Relaxed structures from a DFT study of an O vacancy near the interface of HfO2/SiO2 on Si(110)

They can include metastable forms and reference structures, such as a clean host or a free molecule. Learned potentials proposed many of the starting structures, and made any amorphous part.

A periodic cell (H4Hf34O129Si122), relaxed in r2SCAN:
289
Lattice="10.8885 0 0 0 11.549 0 -0.6497 0.8591 35.8661" pbc="T T T"
Si 2.413 5.914 0.166
Si 6.749 7.981 0.235
Si 2.591 9.884 0.228
Si 6.794 3.988 0.347
Si 8.067 6.006 0.301
Si 1.17 7.961 0.29
Si 7.918 10.064 0.28
Si 2.615 2.183 0.42
Si 1.281 0.255 0.531
Si 6.509 0.411 0.452
Si 8.135 2.062 0.467
Si 1.127 3.986 0.5
Si 3.941 5.988 2.076
Si 5.335 7.923 2.169
Si 3.908 9.813 2.216
Si 9.333 9.883 2.237
Si 3.942 2.198 2.347
Si 5.369 4.084 2.263
Si 9.356 5.999 2.297
Si 10.729 7.946 2.269
Si 5.201 0.227 2.351
Si 10.798 0.186 2.425
Si 9.455 2.109 2.386
Si 10.714 4.071 2.418
Si 2.597 5.998 4.107
Si 6.642 0.2 4.216
Si 7.999 2.127 4.237
Si 2.554 2.164 4.249
Si 6.668 4.08 4.223
Si 8.015 6.005 4.222
Si 1.195 7.907 4.2
Si 6.628 7.905 4.162
Si 2.583 9.804 4.195
Si 8.002 9.825 4.192
Si 1.254 0.193 4.3
Si 1.214 4.094 4.291
Si 5.282 0.202 6.135
Si 3.932 2.137 6.149
Si 5.288 4.063 6.134
Si 3.914 5.981 6.093
Si 5.283 7.894 6.104
Si 10.742 7.898 6.149
Si 3.936 9.816 6.135
Si 9.355 9.814 6.141
Si 10.723 0.193 6.16
Si 9.366 2.13 6.175
Si 10.725 4.068 6.212
Si 9.361 5.99 6.152
Si 1.213 11.734 8.044
Si 6.624 0.197 8.066
Si 2.563 2.123 8.069
Si 7.996 2.122 8.113
Si 1.199 4.044 8.144
Si 6.631 4.045 8.071
Si 2.571 5.959 8.067
Si 7.985 5.979 8.058
Si 1.219 7.899 8.074
Si 6.601 7.883 8.05
Si 2.578 9.817 8.078
Si 7.969 9.802 8.07
Si 9.399 5.987 9.932
Si 10.685 11.708 9.894
Si 3.874 2.118 10.024
Si 9.389 2.104 10.04
Si 5.288 4.011 10.012
Si 3.897 5.919 10.04
Si -0.148 7.909 9.993
Si 5.235 7.872 9.984
Si 9.332 9.799 9.997
Si 5.257 11.736 9.986
Si -0.18 4.056 10.083
Si 3.895 9.812 10.054
Si 6.826 3.999 11.82
Si 8.055 5.976 11.817
Si 6.668 7.862 11.839
Si 1.099 11.695 11.791
Si 2.338 2.138 11.85
Si 1.217 7.855 11.921
Si 6.653 11.746 11.868
Si 8.085 2.037 12.016
Si 2.508 5.918 11.989
Si 2.521 9.822 12.014
Si 8.017 9.797 11.975
Si 0.999 4.038 12.148
Si 5.332 4.078 13.535
Si 5.153 0.424 13.634
Si 3.803 2.308 13.591
Si -0.172 11.672 13.739
Si 9.239 5.943 13.823
Si 4.021 5.982 13.799
Si -0.118 7.725 13.831
Si 5.348 7.969 13.757
Si 4.092 9.915 13.814
Si 9.445 9.634 13.909
Si 9.179 1.835 14.169
Si 10.404 3.94 14.187
O 1.161 11.877 14.747
H 5.892 0.747 14.859
H 8.245 6.165 14.912
O 3.227 2.746 15.11
O 6.278 8.205 15.097
O 5.571 3.933 15.212
O 3.43 5.446 15.279
O 0.754 7.682 15.263
O 8.681 9.241 15.333
O 3.794 9.764 15.437
O 8.255 1.355 15.483
O 0.215 4.202 15.694
Si 4.031 4.002 15.825
Si 7.214 9.139 16.027
O 6.763 10.7 16.12
O 0.348 10.068 16.337
Si 1.117 11.489 16.304
Si 0.85 8.559 16.61
Si 7.555 0.466 16.681
Si 3.344 9.912 16.958
O 2.543 11.324 17.036
O 0.269 1.017 17.105
Si -0.181 4.485 17.224
O 2.351 8.639 17.212
O 3.94 3.892 17.412
O 9.37 5.407 17.379
O 6.46 1.343 17.517
O 7.152 8.473 17.492
O -0.119 8.028 17.77
O 8.637 11.463 17.77
O 1.011 5.243 18.034
O 10.321 3.157 18.053
O 4.418 9.931 18.17
Si 0.273 1.852 18.465
Si 8.611 5.72 18.75
O 7.014 5.814 18.726
O 1.771 2.207 19.018
Si 6.421 1.756 19.094
O 7.217 3.125 19.307
Hf 3.526 3.646 19.31
O 8.924 7.282 19.281
Hf 6.773 7.848 19.312
Si 10.401 8.012 19.317
Si 1.214 5.564 19.631
O 4.887 2.033 19.672
O 4.73 7.899 19.717
Si 4.115 9.444 19.704
Hf 8.824 11.111 19.701
O -0.354 1.027 19.751
O 2.812 5.62 19.827
O 7.111 0.589 20.013
O 8.988 4.894 20.091
O 0.509 6.976 20.073
O 10.216 9.415 20.096
O 2.572 9.569 20.147
O 7.442 9.516 20.158
O 0.611 4.342 20.492
O 4.921 4.596 20.517
Hf 6.937 4.493 20.72
O 4.904 10.201 20.887
Hf 1.501 1.506 21.087
O 2.897 2.962 21.105
O 6.506 6.57 21.142
Hf 4.332 6.475 21.356
O 3.099 0.524 21.702
O 8.71 11.036 21.793
Hf 4.568 2.156 21.892
Hf 10.066 4.517 21.884
O 6.41 3.018 22.049
Hf 6.628 10.437 21.976
O 0.679 11.267 22.038
Hf 2.555 10.066 22.104
O 3.44 8.07 22.384
Hf 10.059 9.459 22.351
O 8.1 4.973 22.48
O 9.401 2.763 22.617
O 8.783 8.034 22.606
O 5.588 12.088 22.591
O 3.034 5.563 22.681
O 6.216 8.566 22.782
O 1.025 8.717 22.798
O 1.001 2.291 22.859
O 0.171 5.785 22.915
Hf 7.266 6.759 23.2
Hf 10.197 0.934 23.373
Hf 1.695 6.905 23.496
O 3.851 3.036 23.62
O 3.818 10.218 23.723
Hf 7.592 2.928 23.77
O 9.901 10.527 23.996
O 8.364 1.06 24.138
Hf 4.745 8.426 24.178
Hf 4.218 5.038 24.33
O 6.611 10.46 24.313
O 6.247 4.733 24.353
Hf 5.022 11.756 24.552
Hf 2.007 2.454 24.706
O 6.078 1.964 24.82
O 8.55 6.401 24.836
O 3.349 7.053 24.865
O 0.296 1.257 25.073
O 2.163 4.436 25.138
O 3.205 0.941 25.233
O 0.762 6.84 25.373
O 6.027 7.086 25.506
Hf 8.367 10.649 25.459
O 8.074 3.498 25.678
O 9.625 9.127 25.969
Hf 7.279 5.362 26.102
Hf 9.85 7.283 26.159
O 4.692 9.251 26.218
O 4.142 5.357 26.498
O 5.291 11.861 26.578
O 9.004 12.093 26.614
Hf 1.919 5.693 26.738
Hf 6.604 2.253 26.785
O 1.72 2.217 26.88
Hf 4.582 7.374 27.09
O 7.401 9.944 27.073
Hf 0.011 12.173 27.112
O 4.569 2.582 27.266
O 1.842 10.913 27.327
Hf 3.315 0.916 27.389
O 8.613 6.193 27.447
O 6.473 4.132 27.516
O 2.6 7.577 27.489
O 0.283 4.785 27.572
Hf 5.683 10.247 27.755
O -0.03 7.494 28.02
Hf 1.257 9.071 28.221
Hf 4.597 4.246 28.401
O 2.649 4.651 28.427
O 6.913 1.348 28.5
O -0.281 1.875 28.537
O -0.351 10.495 28.491
Hf 1.189 3.162 28.714
O 5.237 6.154 28.685
O 5.201 8.562 28.698
Hf 9.88 5.731 29.028
O 4.335 11.458 28.962
O 2.717 1.892 29.27
O 8.379 4.634 29.743
Si 9.768 10.682 29.921
O 8.261 11.23 29.858
Si 7.422 1.053 29.999
O 1.904 8.996 30.012
O 0.33 4.406 30.169
O 4.853 3.262 30.256
Hf 5.5 7.313 30.358
Hf 4.213 1.142 30.553
O 8.382 2.196 30.593
O 9.669 9.238 30.567
O 9.781 6.759 30.704
O 7.343 7.832 30.696
O -0.179 11.618 30.835
O 6.119 0.841 30.928
Si 8.269 3.736 31.071
Si 8.875 7.991 31.191
O 4.152 8.396 31.272
O 5.005 5.637 31.388
Si 2.562 8.518 31.431
Si 5.314 4.09 31.627
O 0.6 2.386 31.74
Si 0.166 3.949 31.739
O 6.894 3.92 31.903
O 1.933 7.088 31.868
O 9.488 4.065 32.113
O 3.4 11.853 32.133
Si -0.051 0.954 32.161
O 2.177 9.551 32.604
O 1.183 4.748 32.699
O 4.467 3.265 32.762
O 8.806 8.252 32.792
O 9.399 1.111 32.892
Si 2.414 11.054 33.139
Si 1.367 6.301 33.151
O 0.98 11.797 33.171
O -0.112 6.76 33.575
Si 9.583 7.701 34.078
Si 4.388 3.152 34.39
Si 9.008 1.17 34.456
O 2.324 6.516 34.463
O 2.862 10.926 34.709
O 8.208 11.355 34.844
O 5.066 1.769 34.926
O 8.177 2.511 34.863
O 2.845 3.137 34.879
O 5.145 4.49 34.933
H 5.185 8.782 34.921
O 8.541 6.835 34.961
O 10.247 8.894 34.96
O -0.486 1.281 35.226
H -0.465 4.681 35.222

A periodic cell (H4Hf34O129Si122), relaxed in r2SCAN:
289
Lattice="10.8885 0 0 0 11.549 0 -0.6497 0.8591 35.8661" pbc="T T T"
Si 2.406 5.852 0.164
Si 6.711 7.966 0.248
Si 2.553 9.861 0.244
Si 6.763 3.955 0.329
Si 8.025 5.993 0.26
Si 1.186 7.909 0.316
Si 7.905 10.028 0.322
Si 2.587 2.133 0.448
Si 1.234 0.222 0.544
Si 6.499 0.369 0.508
Si 8.105 2.041 0.494
Si 1.108 3.94 0.521
Si 3.928 5.959 2.074
Si 5.307 7.904 2.175
Si 3.889 9.798 2.22
Si 5.357 4.064 2.258
Si 9.336 5.974 2.261
Si 10.724 7.911 2.277
Si 9.328 9.848 2.256
Si 5.183 0.204 2.389
Si 10.767 0.165 2.437
Si 9.435 2.093 2.4
Si 3.931 2.177 2.358
Si 10.695 4.05 2.43
Si 2.589 5.983 4.106
Si 6.638 0.183 4.235
Si 7.986 2.116 4.245
Si 6.659 4.068 4.216
Si 8.007 5.992 4.2
Si 1.187 7.889 4.205
Si 6.616 7.889 4.156
Si 2.566 9.791 4.193
Si 7.992 9.805 4.202
Si 1.244 0.183 4.295
Si 2.542 2.155 4.254
Si 1.204 4.085 4.295
Si 5.276 0.198 6.144
Si 3.929 2.135 6.147
Si 5.283 4.061 6.126
Si 3.91 5.977 6.089
Si 9.355 5.986 6.135
Si 5.277 7.889 6.094
Si 10.737 7.892 6.148
Si 3.931 9.811 6.124
Si 9.354 9.809 6.14
Si 10.719 0.191 6.153
Si 9.363 2.128 6.171
Si 10.72 4.066 6.213
Si 1.22 0.193 8.027
Si 7.984 5.984 8.042
Si 6.603 7.889 8.032
Si 6.625 0.204 8.067
Si 2.568 2.131 8.068
Si 7.995 2.131 8.101
Si 1.203 4.051 8.138
Si 6.631 4.052 8.058
Si 2.574 5.964 8.063
Si 1.222 7.903 8.064
Si 2.58 9.822 8.064
Si 7.969 9.808 8.063
Si 9.405 5.999 9.912
Si 10.687 11.728 9.867
Si 3.884 2.138 10.021
Si 9.397 2.125 10.014
Si 5.301 4.029 10.004
Si 3.907 5.933 10.032
Si -0.146 7.92 9.973
Si 5.241 7.887 9.96
Si 3.904 9.828 10.034
Si 9.341 9.816 9.98
Si 5.263 11.755 9.986
Si -0.169 4.074 10.074
Si 2.351 2.168 11.846
Si 6.847 4.024 11.808
Si 8.08 6.001 11.808
Si 6.689 7.88 11.797
Si 1.107 11.73 11.754
Si 1.23 7.873 11.887
Si 6.663 11.773 11.867
Si 8.105 2.061 11.986
Si 2.532 5.945 11.987
Si 2.512 9.847 11.972
Si 8.022 9.823 11.951
Si 1.017 4.073 12.137
Si 5.355 4.101 13.524
Si 5.144 0.441 13.619
Si 3.816 2.34 13.59
Si 5.368 8.009 13.699
Si -0.147 11.705 13.708
Si 4.053 6.011 13.799
Si 9.271 6.001 13.817
Si -0.084 7.789 13.803
Si 4.084 9.93 13.752
Si 9.467 9.684 13.862
Si 9.218 1.897 14.122
Si 10.429 3.996 14.172
O 1.222 11.842 14.676
H 5.845 0.709 14.878
H 8.276 6.22 14.905
O 6.325 8.327 15
O 3.257 2.781 15.116
O 5.609 3.952 15.196
O 0.826 7.818 15.209
O 3.478 5.476 15.286
O 8.732 9.318 15.306
O 8.238 1.469 15.407
O 3.816 9.727 15.376
O 0.217 4.243 15.688
Si 4.079 4.03 15.831
Si 7.252 9.225 15.967
O 6.832 10.788 16.13
Si 1.221 11.547 16.254
O 0.395 10.164 16.422
Si 7.616 0.58 16.639
Si 0.902 8.634 16.595
Si 3.419 9.937 16.906
O 2.664 11.374 16.949
O 0.47 1.181 16.998
Si -0.168 4.513 17.225
O 2.398 8.702 17.215
O 4.022 3.916 17.419
O 9.366 5.402 17.392
O 7.161 8.499 17.398
O 6.545 1.429 17.534
O 8.79 11.641 17.649
O -0.066 8.015 17.704
O 1.034 5.257 18.025
O 10.381 3.178 18.067
O 4.516 9.964 18.094
Si 0.453 1.938 18.403
O 7.027 5.922 18.739
Si 8.622 5.785 18.755
O 1.919 2.319 18.997
Si 6.521 1.807 19.119
O 8.972 7.354 19.207
Hf 6.828 7.979 19.236
Hf 3.64 3.662 19.325
Si 10.48 8.013 19.264
O 7.301 3.179 19.368
Hf 9.132 11.143 19.514
O -0.109 1.013 19.645
Si 1.233 5.542 19.629
O 4.73 7.903 19.601
Si 4.224 9.493 19.64
O 4.996 2.037 19.732
O 2.83 5.573 19.848
O 7.749 9.633 19.908
O 7.271 0.622 19.982
O 0.587 6.991 20.018
O 10.4 9.454 19.993
O 8.981 5.006 20.127
O 2.74 9.818 20.137
O 0.564 4.378 20.516
O 5.01 4.721 20.459
O 5.278 10.092 20.707
Hf 6.98 4.56 20.758
Hf 1.609 1.459 21.08
O 2.991 2.95 21.13
O 6.549 6.758 21.148
Hf 4.363 6.565 21.285
Hf 6.926 10.771 21.626
O 9.046 11.301 21.552
O 3.186 12.031 21.793
Hf 4.587 2.113 21.988
Hf 10.077 4.706 21.963
O 3.131 7.974 22.027
O 0.737 11.209 22
O 6.392 3.056 22.064
O 9.515 7.442 22.128
Hf 2.504 10.002 22.149
Hf 9.991 9.428 22.251
O 8.045 5.038 22.548
O 7.813 9.226 22.617
O 5.659 12.012 22.621
O 9.46 2.908 22.717
O 3.348 5.551 22.749
O 1.032 2.173 22.828
Hf 7.684 7.133 22.874
O 0.962 8.776 22.939
O 0.513 5.577 23.026
Hf 10.155 0.894 23.246
Hf 1.801 6.984 23.466
O 3.782 2.911 23.713
O 3.837 10.003 23.736
Hf 7.585 2.92 23.763
O 8.244 0.982 23.883
O 9.83 10.504 23.91
O 6.02 4.649 24.463
Hf 4.06 4.896 24.507
Hf 4.956 8.485 24.593
O 6.318 10.152 24.632
Hf 4.979 11.679 24.576
Hf 1.938 2.325 24.736
O 6.067 1.865 24.808
O 8.395 6.664 24.767
O 3.441 7.106 24.77
O 0.214 1.178 25.015
O 3.14 0.782 25.245
O 2.127 4.309 25.26
O 0.763 6.838 25.375
Hf 8.296 10.539 25.406
O 7.988 3.498 25.666
Hf 7.19 5.434 26.037
O 5.916 7.061 26.012
O 9.697 9.175 25.984
Hf 9.84 7.307 26.121
O 8.914 12.031 26.473
O 3.929 5.422 26.649
O 4.589 9.221 26.577
O 5.256 11.8 26.638
Hf 6.471 2.33 26.75
Hf 1.792 5.677 26.82
O 1.63 2.071 26.885
Hf -0.077 12.083 27.046
O 7.404 9.87 27.093
O 4.43 2.566 27.201
Hf 3.273 0.804 27.412
O 6.277 4.256 27.433
O 8.612 6.138 27.353
O 1.769 10.842 27.364
Hf 4.512 7.347 27.46
O 0.173 4.673 27.566
O 2.495 7.561 27.587
Hf 5.753 10.222 27.928
O -0.079 7.408 27.992
Hf 1.157 9.041 28.258
Hf 4.432 4.189 28.42
O 6.837 1.565 28.508
O -0.404 1.763 28.488
O 2.49 4.568 28.491
O -0.472 10.457 28.455
Hf 1.067 3.048 28.703
O 5.376 8.517 28.949
Hf 9.805 5.672 28.992
O 4.948 6.064 29.031
O 4.304 11.438 29.023
O 2.65 1.835 29.271
O 8.28 4.625 29.737
O 8.071 11.267 29.7
Si 9.548 10.626 29.825
Si 7.332 1.134 29.974
O 0.219 4.333 30.138
O 1.775 8.97 30.068
O 4.719 3.292 30.303
O 9.28 9.143 30.305
Hf 4.124 1.141 30.595
O 8.359 2.188 30.613
Hf 5.39 7.222 30.637
O 9.782 6.722 30.672
O 6.05 0.904 30.923
O -0.426 11.465 30.858
O 7.262 7.541 31.023
Si 8.193 3.734 31.074
Si 8.823 7.896 31.199
O 4.02 8.395 31.386
Si 2.424 8.48 31.488
O 0.453 2.299 31.64
Si 0.075 3.883 31.708
Si 5.216 4.04 31.708
O 4.859 5.59 31.708
O 6.812 3.886 31.891
O 1.822 7.027 31.884
Si -0.2 0.879 32.119
O 9.412 4.063 32.117
O 3.303 11.765 32.12
O 1.124 4.651 32.667
O 9.015 8.353 32.742
O 2.007 9.493 32.666
O 4.431 3.09 32.794
O 9.293 1.091 32.907
Si 2.293 11.012 33.136
O 0.87 11.768 33.119
Si 1.308 6.196 33.161
O -0.16 6.635 33.648
Si 9.597 7.688 34.072
Si 4.354 3.05 34.425
Si 8.965 1.144 34.481
O 2.291 6.414 34.456
O 2.769 10.931 34.698
O 8.137 2.484 34.892
O 2.809 3.062 34.902
O 5.114 4.402 34.929
O 8.435 6.888 34.865
H 5.152 8.797 34.928
O 8.186 11.322 34.883
O 5.033 1.682 34.985
O -0.624 8.84 34.994
O -0.51 1.264 35.217
H -0.492 4.626 35.251

A periodic cell (H4Hf34O129Si122), relaxed in r2SCAN:
289
Lattice="10.8885 0 0 0 11.549 0 -0.6497 0.8591 35.8661" pbc="T T T"
Si 2.396 5.878 0.137
Si 2.549 9.878 0.229
Si 6.766 3.973 0.344
Si 8.028 6.004 0.295
Si 1.167 7.933 0.297
Si 6.722 7.983 0.251
Si 7.906 10.054 0.31
Si 1.232 0.245 0.526
Si 6.495 0.399 0.484
Si 8.114 2.057 0.477
Si 2.578 2.162 0.462
Si 1.101 3.969 0.519
Si 3.929 5.978 2.061
Si 5.313 7.921 2.177
Si 3.892 9.815 2.211
Si 5.358 4.08 2.269
Si 9.338 5.996 2.289
Si 10.726 7.933 2.276
Si 9.326 9.87 2.254
Si 5.191 0.222 2.378
Si 10.771 0.183 2.427
Si 9.438 2.111 2.393
Si 3.933 2.193 2.368
Si 10.697 4.071 2.436
Si 2.599 5.999 4.105
Si 6.644 0.2 4.232
Si 7.995 2.131 4.248
Si 6.666 4.084 4.226
Si 8.012 6.011 4.224
Si 1.197 7.907 4.204
Si 6.62 7.907 4.167
Si 2.579 9.809 4.196
Si 8 9.822 4.207
Si 1.25 0.197 4.291
Si 2.551 2.169 4.265
Si 1.213 4.101 4.299
Si 5.297 4.074 6.139
Si 3.922 5.991 6.094
Si 5.289 7.905 6.112
Si 3.943 9.827 6.135
Si 9.367 9.822 6.147
Si 5.291 0.212 6.15
Si 10.734 0.204 6.16
Si 3.941 2.148 6.159
Si 9.377 2.141 6.177
Si 10.735 4.081 6.222
Si 9.369 6.002 6.153
Si 10.754 7.908 6.155
Si 1.236 0.203 8.039
Si 6.644 0.216 8.074
Si 2.585 2.142 8.083
Si 8.017 2.141 8.116
Si 6.652 4.064 8.07
Si 2.594 5.976 8.075
Si 8.004 5.998 8.064
Si 1.242 7.916 8.075
Si 6.619 7.901 8.054
Si 2.6 9.835 8.084
Si 7.988 9.82 8.077
Si 1.22 4.063 8.15
Si 9.427 6.014 9.935
Si -0.175 11.735 9.888
Si 3.908 2.146 10.034
Si 9.421 2.132 10.035
Si 5.327 4.038 10.019
Si 3.931 5.943 10.047
Si -0.118 7.934 9.991
Si 5.266 7.898 9.993
Si 9.363 9.825 9.996
Si 5.29 11.763 9.999
Si -0.149 4.086 10.09
Si 3.928 9.838 10.06
Si 6.881 4.03 11.822
Si 8.105 6.015 11.835
Si 6.708 7.893 11.845
Si 1.139 11.731 11.778
Si 2.376 2.173 11.86
Si 1.262 7.89 11.908
Si 6.695 11.778 11.879
Si 8.137 2.064 12.016
Si 2.557 5.956 12.003
Si 8.057 9.828 11.975
Si 2.56 9.857 12.021
Si 1.044 4.078 12.151
Si 5.382 4.11 13.527
Si 5.191 0.457 13.64
Si 3.847 2.343 13.598
Si -0.106 11.698 13.738
Si 4.08 6.019 13.816
Si 9.307 6.004 13.84
Si -0.039 7.787 13.834
Si 5.403 8.015 13.771
Si 4.134 9.949 13.829
Si 9.503 9.68 13.895
Si 9.252 1.888 14.163
Si 10.458 3.993 14.187
O 1.273 11.811 14.701
H 5.918 0.77 14.876
H 8.316 6.222 14.933
O 3.292 2.779 15.127
O 6.35 8.29 15.094
O 5.644 3.955 15.198
O 0.898 7.801 15.225
O 3.505 5.473 15.298
O 8.751 9.322 15.329
O 8.28 1.458 15.458
O 3.89 9.793 15.463
O 0.261 4.248 15.695
Si 4.115 4.029 15.835
Si 7.287 9.222 16.024
O 6.842 10.786 16.148
Si 1.248 11.519 16.281
O 0.44 10.126 16.438
Si 0.976 8.608 16.618
Si 7.643 0.56 16.678
O 0.447 1.146 16.986
Si 3.473 9.961 16.998
O 2.666 11.374 17.035
Si -0.126 4.513 17.232
O 2.466 8.699 17.255
O 4.078 3.917 17.422
O 9.404 5.396 17.41
O 7.257 8.544 17.484
O 6.602 1.405 17.613
O 0.007 7.977 17.723
O 8.804 11.573 17.68
O 1.071 5.26 18.032
O 10.418 3.173 18.063
O 4.567 10.017 18.189
Si 0.47 1.915 18.384
Si 8.71 5.746 18.808
O 7.111 5.897 18.831
O 1.945 2.285 18.962
Si 6.577 1.791 19.198
Hf 3.703 3.716 19.33
O 9.075 7.312 19.268
Si -0.315 7.996 19.287
Hf 6.939 7.968 19.325
O 7.348 3.17 19.437
Hf 9.128 11.083 19.545
O -0.104 1.009 19.643
Si 1.315 5.549 19.63
O 4.885 7.969 19.71
O 5.04 2.057 19.77
O 2.916 5.604 19.796
Si 4.383 9.56 19.763
O 10.48 9.444 19.996
O 7.34 0.623 20.088
O 9.086 4.924 20.146
O 0.698 6.999 20.051
O 7.819 9.585 20.102
O 2.862 9.74 20.239
O 0.684 4.367 20.518
O 5.052 4.735 20.553
Hf 7.038 4.58 20.799
O 5.392 10.238 20.82
Hf 1.611 1.493 21.02
O 2.971 2.984 21.076
O 6.677 6.81 21.225
Hf 4.447 6.617 21.41
O 9.162 11.239 21.575
O 3.164 0.553 21.826
Hf 10.146 4.338 21.946
Hf 7.03 10.874 21.894
Hf 4.58 2.201 21.965
O 0.782 11.228 22.036
O 6.413 3.083 22.099
O 9.648 7.475 22.181
Hf 2.571 10.062 22.202
Hf 10.111 9.432 22.273
O 3.878 8.3 22.374
O 8.194 5.008 22.512
O 5.568 0.574 22.656
O 0.866 2.338 22.665
O 3.075 5.728 22.664
O 9.265 2.683 22.76
O 1.137 8.63 22.764
Hf 7.902 7.056 22.9
O 7.972 9.241 22.874
Hf 10.153 0.828 23.206
O 0.251 5.385 23.164
O 8.049 0.627 23.617
O 3.759 3.086 23.635
Hf 1.553 6.801 23.571
Hf 7.47 2.768 23.822
O 3.521 10.163 23.979
O 10.043 10.487 23.961
O 6.122 10.071 24.33
Hf 4.13 5.065 24.415
Hf 4.708 8.459 24.369
O 6.039 4.463 24.489
Hf 4.811 11.672 24.532
Hf 1.872 2.499 24.646
O 8.39 6.472 24.798
O 3.239 7.081 24.847
O 0.179 1.324 24.937
O 6.082 1.738 24.911
O 2.078 4.479 25.114
Hf 8.173 10.43 25.141
O 3.056 0.996 25.163
O 0.639 6.823 25.421
O 7.979 3.38 25.695
O 5.816 6.924 25.805
O 9.422 9.009 25.812
Hf 7.135 5.318 26.04
Hf 9.725 7.219 26.205
O 8.878 11.942 26.211
O 4.521 9.155 26.415
O 3.93 5.337 26.598
O 5.001 11.722 26.553
O 1.591 2.216 26.8
Hf 6.449 2.235 26.816
Hf 1.796 5.664 26.79
O 7.233 9.969 26.857
Hf -0.194 12.095 26.908
O 1.654 10.866 27.245
Hf 3.131 0.839 27.342
O 4.447 2.495 27.314
Hf 4.47 7.335 27.304
O 8.48 6.107 27.428
O 6.305 4.141 27.504
O 0.115 4.772 27.555
O 2.433 7.528 27.567
Hf 5.634 10.244 27.806
O -0.211 7.506 28.048
Hf 1.11 9.051 28.232
O 10.364 1.814 28.312
O 6.789 1.109 28.401
Hf 4.405 4.196 28.408
O 10.345 10.473 28.395
O 2.448 4.548 28.453
Hf 0.978 3.06 28.631
O 5.309 8.516 28.797
O 4.973 6.076 28.905
O 4.145 11.406 28.948
Hf 9.731 5.674 29.036
O 2.499 1.812 29.231
O 8.222 4.595 29.751
Si 9.612 10.619 29.847
Si 7.265 0.952 29.948
O 8.074 11.101 29.873
O 1.784 9 30.024
O 0.151 4.298 30.121
O 4.651 3.257 30.284
O 9.59 9.146 30.443
Hf 4.019 1.107 30.509
O 8.244 2.116 30.465
Hf 5.428 7.252 30.495
O 9.719 6.679 30.736
O 7.288 7.741 30.81
O -0.362 11.585 30.759
O 5.944 0.822 30.853
Si 8.136 3.633 31.036
Si 8.84 7.941 31.2
O 4.035 8.365 31.284
Si 2.444 8.472 31.427
O 4.966 5.598 31.573
O 0.5 2.307 31.704
Si 0.039 3.865 31.701
Si 5.195 4.024 31.668
O 1.824 7.026 31.832
O 6.771 3.754 31.881
Si -0.183 0.884 32.108
O 9.359 3.939 32.081
O 3.248 11.786 32.087
O 1.054 4.687 32.644
O 2.071 9.464 32.639
O 4.368 3.184 32.801
O 8.861 8.318 32.778
O 9.288 1.081 32.871
Si 1.279 6.23 33.122
Si 2.285 10.991 33.115
O 0.828 11.682 33.103
O -0.178 6.704 33.6
Si 9.557 7.704 34.08
Si 4.338 3.108 34.426
O 2.261 6.436 34.422
Si 8.975 1.159 34.455
O 2.762 10.933 34.677
O 8.15 2.498 34.874
O 2.799 3.108 34.92
O 5.108 4.45 34.943
O 8.466 6.862 34.924
H 5.16 8.798 34.934
O 8.199 11.341 34.878
O 5.026 1.733 34.969
O 10.236 8.871 34.98
O -0.491 1.29 35.177
H -0.494 4.65 35.247
